Relaxed structures: La2SbSe

In La2SbSe, a fraction x of the Se atoms was replaced by S. Every composition used one cell of 12 atoms with 3 of these sites, and the atoms and the lattice relaxed.

La2SbSe (C2/m), relaxed in r2SCAN (our DFT code):
{"group": "C2/m", "cell": {"a": 6.356, "b": 6.355, "c": 6.345, "beta": 90.04}, "sites": [["La", "2a", 0, 0, 0], ["La", "2d", 0, 0.5, 0.5], ["Sb", "2c", 0, 0, 0.5], ["Se", "2b", 0, 0.5, 0]]}

La2SbSe (C2/m), relaxed in PBEsol (our DFT code):
{"group": "C2/m", "cell": {"a": 6.258, "b": 6.258, "c": 6.252, "beta": 90.04}, "sites": [["La", "2a", 0, 0, 0], ["La", "2d", 0, 0.5, 0.5], ["Sb", "2c", 0, 0, 0.5], ["Se", "2b", 0, 0.5, 0]]}

La2SbSe (C2/m), relaxed in r2SCAN+D3(BJ) (our DFT code):
{"group": "C2/m", "cell": {"a": 6.32, "b": 6.321, "c": 6.311, "beta": 90.04}, "sites": [["La", "2a", 0, 0, 0], ["La", "2d", 0, 0.5, 0.5], ["Sb", "2c", 0, 0, 0.5], ["Se", "2b", 0, 0.5, 0]]}

La2SbSe (C2/m), relaxed in mBEEF (VASP):
{"group": "C2/m", "cell": {"a": 6.325, "b": 6.324, "c": 6.313, "beta": 90.04}, "sites": [["La", "2a", 0, 0, 0], ["La", "2d", 0, 0.5, 0.5], ["Sb", "2c", 0, 0, 0.5], ["Se", "2b", 0, 0.5, 0]]}

La2SbSe (C2/m), relaxed in HSE03 (our DFT code):
{"group": "C2/m", "cell": {"a": 6.33, "b": 6.33, "c": 6.321, "beta": 90.03}, "sites": [["La", "2a", 0, 0, 0], ["La", "2d", 0, 0.5, 0.5], ["Sb", "2c", 0, 0, 0.5], ["Se", "2b", 0, 0.5, 0]]}

La2SbSe (C2/m), relaxed in HSE06 (our DFT code):
{"group": "C2/m", "cell": {"a": 6.326, "b": 6.326, "c": 6.317, "beta": 90.03}, "sites": [["La", "2a", 0, 0, 0], ["La", "2d", 0, 0.5, 0.5], ["Sb", "2c", 0, 0, 0.5], ["Se", "2b", 0, 0.5, 0]]}

La2SbSe (C2/m), relaxed in LDA (CP2K):
{"group": "C2/m", "cell": {"a": 6.224, "b": 6.225, "c": 6.22, "beta": 90.03}, "sites": [["La", "2a", 0, 0, 0], ["La", "2d", 0, 0.5, 0.5], ["Sb", "2c", 0, 0, 0.5], ["Se", "2b", 0, 0.5, 0]]}

La6Sb3Se2S (C2/m), relaxed in PBEsol (our DFT code):
{"group": "C2/m", "cell": {"a": 13.922, "b": 6.231, "c": 8.803, "beta": 108.38}, "sites": [["La", "2a", 0, 0, 0], ["La", "2c", 0, 0, 0.5], ["La", "4i", 0.1628, 0.5, 0.3371], ["La", "4i", 0.1633, 0.5, 0.8263], ["S", "2d", 0, 0.5, 0.5], ["Sb", "2b", 0, 0.5, 0], ["Sb", "4i", 0.1667, 0, 0.3335], ["Se", "4i", 0.1683, 0, 0.8337]]}

La6Sb3Se2S (C2/m), relaxed in r2SCAN+D3(BJ) (our DFT code):
{"group": "C2/m", "cell": {"a": 14.055, "b": 6.295, "c": 8.889, "beta": 108.35}, "sites": [["La", "2a", 0, 0, 0], ["La", "2c", 0, 0, 0.5], ["La", "4i", 0.1631, 0.5, 0.3369], ["La", "4i", 0.1634, 0.5, 0.8264], ["S", "2d", 0, 0.5, 0.5], ["Sb", "2b", 0, 0.5, 0], ["Sb", "4i", 0.1666, 0, 0.3335], ["Se", "4i", 0.1681, 0, 0.8337]]}

La6Sb3Se2S (C2/m), relaxed in mBEEF (VASP):
{"group": "C2/m", "cell": {"a": 14.059, "b": 6.297, "c": 8.891, "beta": 108.34}, "sites": [["La", "2a", 0, 0, 0], ["La", "2c", 0, 0, 0.5], ["La", "4i", 0.163, 0.5, 0.337], ["La", "4i", 0.1632, 0.5, 0.8262], ["S", "2d", 0, 0.5, 0.5], ["Sb", "2b", 0, 0.5, 0], ["Sb", "4i", 0.1667, 0, 0.3336], ["Se", "4i", 0.1678, 0, 0.8334]]}

La6Sb3Se2S (C2/m), relaxed in HSE03 (our DFT code):
{"group": "C2/m", "cell": {"a": 14.077, "b": 6.303, "c": 8.903, "beta": 108.36}, "sites": [["La", "2a", 0, 0, 0], ["La", "2c", 0, 0, 0.5], ["La", "4i", 0.1629, 0.5, 0.337], ["La", "4i", 0.1631, 0.5, 0.8259], ["S", "2d", 0, 0.5, 0.5], ["Sb", "2b", 0, 0.5, 0], ["Sb", "4i", 0.1667, 0, 0.3335], ["Se", "4i", 0.1681, 0, 0.8337]]}

La6Sb3Se2S (C2/m), relaxed in HSE06 (our DFT code):
{"group": "C2/m", "cell": {"a": 14.069, "b": 6.299, "c": 8.898, "beta": 108.36}, "sites": [["La", "2a", 0, 0, 0], ["La", "2c", 0, 0, 0.5], ["La", "4i", 0.1629, 0.5, 0.337], ["La", "4i", 0.1631, 0.5, 0.8258], ["S", "2d", 0, 0.5, 0.5], ["Sb", "2b", 0, 0.5, 0], ["Sb", "4i", 0.1667, 0, 0.3335], ["Se", "4i", 0.168, 0, 0.8338]]}

La6Sb3Se2S (C2/m), relaxed in LDA (CP2K):
{"group": "C2/m", "cell": {"a": 13.851, "b": 6.2, "c": 8.762, "beta": 108.4}, "sites": [["La", "2a", 0, 0, 0], ["La", "2c", 0, 0, 0.5], ["La", "4i", 0.163, 0.5, 0.3369], ["La", "4i", 0.1632, 0.5, 0.8261], ["S", "2d", 0, 0.5, 0.5], ["Sb", "2b", 0, 0.5, 0], ["Sb", "4i", 0.1667, 0, 0.3334], ["Se", "4i", 0.1684, 0, 0.834]]}

La6Sb3SeS2 (C2/m), relaxed in PBEsol (our DFT code):
{"group": "C2/m", "cell": {"a": 13.864, "b": 6.204, "c": 8.764, "beta": 108.39}, "sites": [["La", "2a", 0, 0, 0], ["La", "2c", 0, 0, 0.5], ["La", "4i", 0.1696, 0.5, 0.3396], ["La", "4i", 0.1707, 0.5, 0.8295], ["S", "4i", 0.1657, 0, 0.3336], ["Sb", "2d", 0, 0.5, 0.5], ["Sb", "4i", 0.1667, 0, 0.8333], ["Se", "2b", 0, 0.5, 0]]}

La2SbS (C2/m), relaxed in r2SCAN (our DFT code):
{"group": "C2/m", "cell": {"a": 6.271, "b": 6.272, "c": 6.262, "beta": 90.06}, "sites": [["La", "2a", 0, 0, 0], ["La", "2d", 0, 0.5, 0.5], ["S", "2b", 0, 0.5, 0], ["Sb", "2c", 0, 0, 0.5]]}

La2SbS (C2/m), relaxed in PBEsol (our DFT code):
{"group": "C2/m", "cell": {"a": 6.174, "b": 6.175, "c": 6.172, "beta": 90.07}, "sites": [["La", "2a", 0, 0, 0], ["La", "2d", 0, 0.5, 0.5], ["S", "2b", 0, 0.5, 0], ["Sb", "2c", 0, 0, 0.5]]}

La2SbS (C2/m), relaxed in r2SCAN+D3(BJ) (our DFT code):
{"group": "C2/m", "cell": {"a": 6.237, "b": 6.239, "c": 6.23, "beta": 90.05}, "sites": [["La", "2a", 0, 0, 0], ["La", "2d", 0, 0.5, 0.5], ["S", "2b", 0, 0.5, 0], ["Sb", "2c", 0, 0, 0.5]]}

La2SbS (C2/m), relaxed in HSE03 (our DFT code):
{"group": "C2/m", "cell": {"a": 6.245, "b": 6.246, "c": 6.239, "beta": 90.07}, "sites": [["La", "2a", 0, 0, 0], ["La", "2d", 0, 0.5, 0.5], ["S", "2b", 0, 0.5, 0], ["Sb", "2c", 0, 0, 0.5]]}

La2SbS (C2/m), relaxed in HSE06 (our DFT code):
{"group": "C2/m", "cell": {"a": 6.242, "b": 6.242, "c": 6.236, "beta": 90.07}, "sites": [["La", "2a", 0, 0, 0], ["La", "2d", 0, 0.5, 0.5], ["S", "2b", 0, 0.5, 0], ["Sb", "2c", 0, 0, 0.5]]}
